Relaxed point defects in ScHf3N4 (Pm-3m)

Each is one defect in a periodic cell, named by the atoms that it adds and removes. Nearby atoms may have rearranged, and its site needn't be the most stable one. Unless it was free, the lattice is the bulk crystal's, which may come from another functional.

Cl in place of one N atom (ClHf27N35Sc9), relaxed in PBEsol:
72
Lattice="0 -4.488 -8.9759 -8.9759 0 4.488 -4.488 8.9759 0" pbc="T T T"
Hf -4.497 -2.25 -6.728
N -2.242 -2.249 -6.725
N -4.488 0 -6.732
Hf -2.242 -0.009 -6.71
N -6.734 2.249 -6.739
Hf -4.479 2.25 -6.736
Hf -6.732 4.488 -6.732
N -4.479 4.487 -6.728
N -8.97 -2.247 -4.487
N -4.489 -2.236 -4.49
Hf -2.238 -2.231 -4.487
Hf -6.731 -2.03 -4.5
Sc -8.976 0 -4.488
Sc -4.474 0.009 -4.49
N -2.246 0 -4.482
N -6.725 0.064 -4.492
Hf -11.221 2.03 -4.476
N -8.982 2.247 -4.489
Hf -6.725 2.236 -4.493
N -4.481 2.247 -4.482
Hf -2.242 2.222 -4.481
Cl -11.22 4.488 -4.488
Sc -8.799 4.493 -4.488
N -6.687 4.492 -4.485
Sc -4.508 4.49 -4.477
Hf -8.964 -2.251 -2.25
N -6.732 -2.244 -2.251
N -4.489 0.006 -2.253
Hf -8.984 2.25 -2.25
Hf -4.499 -2.248 -2.25
N -8.98 -0.001 -2.247
Hf -6.734 0.012 -2.23
Hf -2.25 -0.009 -2.249
N -11.219 2.237 -2.234
Hf -4.488 2.244 -2.244
N -2.245 2.232 -2.24
N -6.73 2.256 -2.248
N -8.978 4.49 -2.237
Hf -6.726 4.497 -2.239
N -4.486 4.482 -2.235
N -6.732 6.732 -2.244
Hf -4.477 6.736 -2.238
Hf -11.217 4.484 -2.031
N -6.733 0.007 -0.062
N -8.973 -2.241 -0.001
Sc -8.995 -0.002 -0.009
Sc -4.468 -0.002 -0.011
N -2.289 -0.004 -0.003
Sc -0.177 -0.005 0
N -8.976 2.244 0
N -4.495 2.241 -0.006
Hf -6.734 2.266 -0.007
Hf -2.251 2.252 0.005
N -2.251 4.424 0.004
Sc -8.957 4.49 0.009
N -6.73 4.488 -0.006
Sc -4.501 4.479 0.002
Hf -11.22 6.732 0
N -8.979 6.729 0.001
Hf -6.738 6.719 -0.001
N -4.486 6.724 0.002
N -11.219 4.481 0.062
Hf -6.735 0.004 2.031
N -8.973 -0.002 2.237
N -4.497 0.001 2.24
N -6.733 2.251 2.234
Hf -11.218 4.476 2.23
N -8.972 4.489 2.247
Hf -6.734 4.497 2.222
Hf -8.968 2.238 2.25
N -11.22 6.732 2.251
Hf -8.987 6.739 2.25
